Relaxed structures from a DFT study of IrO3 adsorbed on Ir(111)

They can include metastable forms and reference structures, such as a clean host or a free molecule. Learned potentials proposed many of the starting structures, and made any amorphous part.

A slab (Ir97O3), relaxed in rev-vdW-DF2 with the first 64 atoms held:
100
Lattice="10.9144 0 0 -5.4572 9.4522 0 0 0 27.5" pbc="T T F"
Ir 1.364 0.788 6
Ir 4.093 0.788 6
Ir 6.822 0.788 6
Ir 9.55 0.788 6
Ir 0 3.151 6
Ir 2.729 3.151 6
Ir 5.457 3.151 6
Ir 8.186 3.151 6
Ir -1.364 5.514 6
Ir 1.364 5.514 6
Ir 4.093 5.514 6
Ir 6.822 5.514 6
Ir -2.729 7.877 6
Ir 0 7.877 6
Ir 2.729 7.877 6
Ir 5.457 7.877 6
Ir 0 0 8.228
Ir 2.729 0 8.228
Ir 5.457 0 8.228
Ir 8.186 0 8.228
Ir -1.364 2.363 8.228
Ir 1.364 2.363 8.228
Ir 4.093 2.363 8.228
Ir 6.822 2.363 8.228
Ir -2.729 4.726 8.228
Ir 0 4.726 8.228
Ir 2.729 4.726 8.228
Ir 5.457 4.726 8.228
Ir -4.093 7.089 8.228
Ir -1.364 7.089 8.228
Ir 1.364 7.089 8.228
Ir 4.093 7.089 8.228
Ir 0 1.575 10.456
Ir 2.729 1.575 10.456
Ir 5.457 1.575 10.456
Ir 8.186 1.575 10.456
Ir -1.364 3.938 10.456
Ir 1.364 3.938 10.456
Ir 4.093 3.938 10.456
Ir 6.822 3.938 10.456
Ir -2.729 6.301 10.456
Ir 0 6.301 10.456
Ir 2.729 6.301 10.456
Ir 5.457 6.301 10.456
Ir -4.093 8.665 10.456
Ir -1.364 8.665 10.456
Ir 1.364 8.665 10.456
Ir 4.093 8.665 10.456
Ir 1.364 0.788 12.684
Ir 4.093 0.788 12.684
Ir 6.822 0.788 12.684
Ir 9.55 0.788 12.684
Ir 0 3.151 12.684
Ir 2.729 3.151 12.684
Ir 5.457 3.151 12.684
Ir 8.186 3.151 12.684
Ir -1.364 5.514 12.684
Ir 1.364 5.514 12.684
Ir 4.093 5.514 12.684
Ir 6.822 5.514 12.684
Ir -2.729 7.877 12.684
Ir 0 7.877 12.684
Ir 2.729 7.877 12.684
Ir 5.457 7.877 12.684
Ir -1.359 2.387 14.924
Ir 1.365 2.368 14.89
Ir 4.096 2.361 14.889
Ir 6.828 2.368 14.887
Ir 2.725 4.723 14.89
Ir 5.466 4.724 14.889
Ir -4.067 7.074 14.928
Ir 1.346 7.073 14.925
Ir 4.096 7.089 14.88
Ir -5.456 9.449 14.88
Ir -2.722 9.445 14.889
Ir -0.001 9.444 14.887
Ir 2.733 9.45 14.879
Ir -2.705 4.735 14.953
Ir -0.014 4.734 14.957
Ir -1.36 7.064 14.953
Ir 0.034 1.534 17.065
Ir 8.169 1.541 17.065
Ir 2.745 1.57 17.08
Ir 5.462 1.573 17.079
Ir 1.422 3.905 17.07
Ir 4.105 3.927 17.08
Ir 6.789 3.908 17.068
Ir 2.782 6.292 17.065
Ir 5.422 6.294 17.068
Ir -4.104 8.699 17.068
Ir -1.355 8.708 17.068
Ir 1.385 8.697 17.065
Ir 4.096 8.662 17.063
Ir -1.352 3.814 17.179
Ir -2.826 6.358 17.186
Ir 0.114 6.353 17.18
O -1.351 3.703 19.25
O -2.931 6.42 19.261
O 0.215 6.412 19.252
Ir -1.36 5.515 19.352

A slab (Ir97O3), relaxed in rev-vdW-DF2 with the first 64 atoms held:
100
Lattice="10.9144 0 0 -5.4572 9.4522 0 0 0 27.5" pbc="T T F"
Ir 1.364 0.788 6
Ir 4.093 0.788 6
Ir 6.822 0.788 6
Ir 9.55 0.788 6
Ir 0 3.151 6
Ir 2.729 3.151 6
Ir 5.457 3.151 6
Ir 8.186 3.151 6
Ir -1.364 5.514 6
Ir 1.364 5.514 6
Ir 4.093 5.514 6
Ir 6.822 5.514 6
Ir -2.729 7.877 6
Ir 0 7.877 6
Ir 2.729 7.877 6
Ir 5.457 7.877 6
Ir 0 0 8.228
Ir 2.729 0 8.228
Ir 5.457 0 8.228
Ir 8.186 0 8.228
Ir -1.364 2.363 8.228
Ir 1.364 2.363 8.228
Ir 4.093 2.363 8.228
Ir 6.822 2.363 8.228
Ir -2.729 4.726 8.228
Ir 0 4.726 8.228
Ir 2.729 4.726 8.228
Ir 5.457 4.726 8.228
Ir -4.093 7.089 8.228
Ir -1.364 7.089 8.228
Ir 1.364 7.089 8.228
Ir 4.093 7.089 8.228
Ir 0 1.575 10.456
Ir 2.729 1.575 10.456
Ir 5.457 1.575 10.456
Ir 8.186 1.575 10.456
Ir -1.364 3.938 10.456
Ir 1.364 3.938 10.456
Ir 4.093 3.938 10.456
Ir 6.822 3.938 10.456
Ir -2.729 6.301 10.456
Ir 0 6.301 10.456
Ir 2.729 6.301 10.456
Ir 5.457 6.301 10.456
Ir -4.093 8.665 10.456
Ir -1.364 8.665 10.456
Ir 1.364 8.665 10.456
Ir 4.093 8.665 10.456
Ir 1.364 0.788 12.684
Ir 4.093 0.788 12.684
Ir 6.822 0.788 12.684
Ir 9.55 0.788 12.684
Ir 0 3.151 12.684
Ir 2.729 3.151 12.684
Ir 5.457 3.151 12.684
Ir 8.186 3.151 12.684
Ir -1.364 5.514 12.684
Ir 1.364 5.514 12.684
Ir 4.093 5.514 12.684
Ir 6.822 5.514 12.684
Ir -2.729 7.877 12.684
Ir 0 7.877 12.684
Ir 2.729 7.877 12.684
Ir 5.457 7.877 12.684
Ir -1.363 2.361 14.887
Ir 1.371 2.357 14.892
Ir 4.096 2.357 14.892
Ir 6.826 2.362 14.89
Ir 0.001 4.729 14.894
Ir 2.733 4.724 14.894
Ir 5.465 4.73 14.893
Ir -2.725 4.751 14.924
Ir -1.361 7.094 14.928
Ir 1.367 7.087 14.891
Ir 4.103 7.086 14.894
Ir -5.431 9.434 14.926
Ir -2.718 9.445 14.925
Ir -0.005 9.443 14.909
Ir 2.733 9.451 14.893
Ir -4.067 7.1 14.955
Ir -0.011 1.598 17.07
Ir 2.742 1.618 17.07
Ir 5.469 1.578 17.076
Ir 8.191 1.57 17.073
Ir -1.339 3.901 17.07
Ir 1.378 3.932 17.08
Ir 4.106 3.931 17.082
Ir 6.815 3.913 17.074
Ir 0.061 6.274 17.071
Ir 2.742 6.292 17.082
Ir 5.424 6.273 17.079
Ir -1.304 8.682 17.139
Ir 1.386 8.658 17.074
Ir 4.071 8.656 17.075
Ir -2.718 6.234 17.166
Ir -4.141 8.688 17.169
O -2.488 6.345 19.135
O -3.938 8.847 19.142
Ir -2.245 8.157 19.469
O -1.175 8.765 20.663

A slab (Ir97O3), relaxed in rev-vdW-DF2 with the first 64 atoms held:
100
Lattice="10.9144 0 0 -5.4572 9.4522 0 0 0 27.5" pbc="T T F"
Ir 1.364 0.788 6
Ir 4.093 0.788 6
Ir 6.822 0.788 6
Ir 9.55 0.788 6
Ir 0 3.151 6
Ir 2.729 3.151 6
Ir 5.457 3.151 6
Ir 8.186 3.151 6
Ir -1.364 5.514 6
Ir 1.364 5.514 6
Ir 4.093 5.514 6
Ir 6.822 5.514 6
Ir -2.729 7.877 6
Ir 0 7.877 6
Ir 2.729 7.877 6
Ir 5.457 7.877 6
Ir 0 0 8.228
Ir 2.729 0 8.228
Ir 5.457 0 8.228
Ir 8.186 0 8.228
Ir -1.364 2.363 8.228
Ir 1.364 2.363 8.228
Ir 4.093 2.363 8.228
Ir 6.822 2.363 8.228
Ir -2.729 4.726 8.228
Ir 0 4.726 8.228
Ir 2.729 4.726 8.228
Ir 5.457 4.726 8.228
Ir -4.093 7.089 8.228
Ir -1.364 7.089 8.228
Ir 1.364 7.089 8.228
Ir 4.093 7.089 8.228
Ir 0 1.575 10.456
Ir 2.729 1.575 10.456
Ir 5.457 1.575 10.456
Ir 8.186 1.575 10.456
Ir -1.364 3.938 10.456
Ir 1.364 3.938 10.456
Ir 4.093 3.938 10.456
Ir 6.822 3.938 10.456
Ir -2.729 6.301 10.456
Ir 0 6.301 10.456
Ir 2.729 6.301 10.456
Ir 5.457 6.301 10.456
Ir -4.093 8.665 10.456
Ir -1.364 8.665 10.456
Ir 1.364 8.665 10.456
Ir 4.093 8.665 10.456
Ir 1.364 0.788 12.684
Ir 4.093 0.788 12.684
Ir 6.822 0.788 12.684
Ir 9.55 0.788 12.684
Ir 0 3.151 12.684
Ir 2.729 3.151 12.684
Ir 5.457 3.151 12.684
Ir 8.186 3.151 12.684
Ir -1.364 5.514 12.684
Ir 1.364 5.514 12.684
Ir 4.093 5.514 12.684
Ir 6.822 5.514 12.684
Ir -2.729 7.877 12.684
Ir 0 7.877 12.684
Ir 2.729 7.877 12.684
Ir 5.457 7.877 12.684
Ir 0.005 0.005 14.882
Ir -1.355 2.383 14.916
Ir 1.364 2.383 14.917
Ir 4.095 2.362 14.889
Ir 6.827 2.36 14.887
Ir -2.708 4.719 14.918
Ir 2.712 4.717 14.916
Ir 5.459 4.727 14.884
Ir -4.086 7.085 14.887
Ir -1.348 7.074 14.918
Ir 1.352 7.071 14.916
Ir 4.091 7.083 14.882
Ir -2.729 9.45 14.884
Ir 0.005 9.449 14.887
Ir 2.736 9.448 14.883
Ir 0.003 4.725 14.984
Ir 0.011 1.53 17.064
Ir 2.762 1.534 17.067
Ir 8.179 1.539 17.064
Ir 5.471 1.567 17.076
Ir 4.145 3.93 17.067
Ir 6.792 3.929 17.066
Ir -2.758 6.318 17.069
Ir 2.774 6.315 17.064
Ir 5.464 6.303 17.073
Ir -4.091 8.658 17.073
Ir -1.371 8.695 17.065
Ir 1.392 8.689 17.064
Ir 4.107 8.657 17.073
Ir -1.45 3.881 17.187
Ir 1.471 3.877 17.194
Ir 0.007 6.404 17.189
O -1.548 3.816 19.268
O 1.588 3.81 19.272
O 0.015 6.528 19.268
Ir 0.021 4.718 19.375

A slab (Ir97O3), relaxed in rev-vdW-DF2 with the first 64 atoms held:
100
Lattice="10.9144 0 0 -5.4572 9.4522 0 0 0 27.5" pbc="T T F"
Ir 1.364 0.788 6
Ir 4.093 0.788 6
Ir 6.822 0.788 6
Ir 9.55 0.788 6
Ir 0 3.151 6
Ir 2.729 3.151 6
Ir 5.457 3.151 6
Ir 8.186 3.151 6
Ir -1.364 5.514 6
Ir 1.364 5.514 6
Ir 4.093 5.514 6
Ir 6.822 5.514 6
Ir -2.729 7.877 6
Ir 0 7.877 6
Ir 2.729 7.877 6
Ir 5.457 7.877 6
Ir 0 0 8.228
Ir 2.729 0 8.228
Ir 5.457 0 8.228
Ir 8.186 0 8.228
Ir -1.364 2.363 8.228
Ir 1.364 2.363 8.228
Ir 4.093 2.363 8.228
Ir 6.822 2.363 8.228
Ir -2.729 4.726 8.228
Ir 0 4.726 8.228
Ir 2.729 4.726 8.228
Ir 5.457 4.726 8.228
Ir -4.093 7.089 8.228
Ir -1.364 7.089 8.228
Ir 1.364 7.089 8.228
Ir 4.093 7.089 8.228
Ir 0 1.575 10.456
Ir 2.729 1.575 10.456
Ir 5.457 1.575 10.456
Ir 8.186 1.575 10.456
Ir -1.364 3.938 10.456
Ir 1.364 3.938 10.456
Ir 4.093 3.938 10.456
Ir 6.822 3.938 10.456
Ir -2.729 6.301 10.456
Ir 0 6.301 10.456
Ir 2.729 6.301 10.456
Ir 5.457 6.301 10.456
Ir -4.093 8.665 10.456
Ir -1.364 8.665 10.456
Ir 1.364 8.665 10.456
Ir 4.093 8.665 10.456
Ir 1.364 0.788 12.684
Ir 4.093 0.788 12.684
Ir 6.822 0.788 12.684
Ir 9.55 0.788 12.684
Ir 0 3.151 12.684
Ir 2.729 3.151 12.684
Ir 5.457 3.151 12.684
Ir 8.186 3.151 12.684
Ir -1.364 5.514 12.684
Ir 1.364 5.514 12.684
Ir 4.093 5.514 12.684
Ir 6.822 5.514 12.684
Ir -2.729 7.877 12.684
Ir 0 7.877 12.684
Ir 2.729 7.877 12.684
Ir 5.457 7.877 12.684
Ir 0.001 0.003 14.894
Ir 5.464 0.004 14.893
Ir 8.189 0.024 14.924
Ir -1.361 2.368 14.928
Ir 1.367 2.361 14.891
Ir 4.103 2.36 14.894
Ir -2.718 4.719 14.925
Ir -0.005 4.716 14.909
Ir 2.733 4.724 14.893
Ir 5.483 4.708 14.926
Ir -4.086 7.083 14.892
Ir -1.361 7.083 14.892
Ir 1.368 7.088 14.89
Ir 4.094 7.087 14.886
Ir -2.724 9.45 14.894
Ir 6.847 2.374 14.956
Ir 0.061 1.547 17.072
Ir 5.423 1.546 17.079
Ir 2.741 1.566 17.082
Ir 1.385 3.932 17.074
Ir 4.071 3.929 17.075
Ir -1.305 3.956 17.14
Ir -2.716 6.344 17.07
Ir 0.011 6.304 17.076
Ir 2.733 6.296 17.073
Ir 5.446 6.324 17.07
Ir 1.357 8.639 17.074
Ir 4.117 8.627 17.07
Ir -4.08 8.658 17.08
Ir -1.352 8.657 17.082
Ir 8.195 1.508 17.165
Ir 6.772 3.962 17.17
O 8.422 1.619 19.134
O 6.971 4.121 19.142
Ir 8.664 3.43 19.469
O -1.179 4.034 20.664

A slab (Ir97O3), relaxed in rev-vdW-DF2 with the first 64 atoms held:
100
Lattice="10.9144 0 0 -5.4572 9.4522 0 0 0 27.5" pbc="T T F"
Ir 1.364 0.788 6
Ir 4.093 0.788 6
Ir 6.822 0.788 6
Ir 9.55 0.788 6
Ir 0 3.151 6
Ir 2.729 3.151 6
Ir 5.457 3.151 6
Ir 8.186 3.151 6
Ir -1.364 5.514 6
Ir 1.364 5.514 6
Ir 4.093 5.514 6
Ir 6.822 5.514 6
Ir -2.729 7.877 6
Ir 0 7.877 6
Ir 2.729 7.877 6
Ir 5.457 7.877 6
Ir 0 0 8.228
Ir 2.729 0 8.228
Ir 5.457 0 8.228
Ir 8.186 0 8.228
Ir -1.364 2.363 8.228
Ir 1.364 2.363 8.228
Ir 4.093 2.363 8.228
Ir 6.822 2.363 8.228
Ir -2.729 4.726 8.228
Ir 0 4.726 8.228
Ir 2.729 4.726 8.228
Ir 5.457 4.726 8.228
Ir -4.093 7.089 8.228
Ir -1.364 7.089 8.228
Ir 1.364 7.089 8.228
Ir 4.093 7.089 8.228
Ir 0 1.575 10.456
Ir 2.729 1.575 10.456
Ir 5.457 1.575 10.456
Ir 8.186 1.575 10.456
Ir -1.364 3.938 10.456
Ir 1.364 3.938 10.456
Ir 4.093 3.938 10.456
Ir 6.822 3.938 10.456
Ir -2.729 6.301 10.456
Ir 0 6.301 10.456
Ir 2.729 6.301 10.456
Ir 5.457 6.301 10.456
Ir -4.093 8.665 10.456
Ir -1.364 8.665 10.456
Ir 1.364 8.665 10.456
Ir 4.093 8.665 10.456
Ir 1.364 0.788 12.684
Ir 4.093 0.788 12.684
Ir 6.822 0.788 12.684
Ir 9.55 0.788 12.684
Ir 0 3.151 12.684
Ir 2.729 3.151 12.684
Ir 5.457 3.151 12.684
Ir 8.186 3.151 12.684
Ir -1.364 5.514 12.684
Ir 1.364 5.514 12.684
Ir 4.093 5.514 12.684
Ir 6.822 5.514 12.684
Ir -2.729 7.877 12.684
Ir 0 7.877 12.684
Ir 2.729 7.877 12.684
Ir 5.457 7.877 12.684
Ir 2.726 0.003 14.89
Ir 6.842 2.348 14.921
Ir 9.537 2.344 14.925
Ir 1.356 2.364 14.892
Ir 4.092 2.361 14.887
Ir -2.722 4.72 14.891
Ir 0.002 4.722 14.895
Ir 5.461 4.72 14.893
Ir 2.731 4.754 14.93
Ir -4.086 7.09 14.888
Ir -1.358 7.087 14.893
Ir 1.38 7.093 14.917
Ir 4.095 7.085 14.885
Ir 0.014 9.45 14.897
Ir 2.732 9.446 14.929
Ir 5.432 9.433 14.943
Ir 0.029 1.574 17.08
Ir 2.726 1.576 17.074
Ir 5.42 1.587 17.063
Ir -1.342 3.94 17.076
Ir 1.373 3.943 17.078
Ir 4.103 3.921 17.075
Ir 6.828 3.944 17.074
Ir -2.704 6.296 17.08
Ir -0.014 6.286 17.083
Ir 2.753 6.274 17.139
Ir 5.533 6.253 17.057
Ir -4.056 8.66 17.078
Ir -1.373 8.661 17.075
Ir 1.278 8.662 17.123
Ir 8.185 1.622 17.178
Ir 4.189 8.613 17.179
O 3.477 7.421 18.76
O 8.062 1.3 19.136
Ir 2.397 8.932 19.371
O 1.538 8.367 20.756
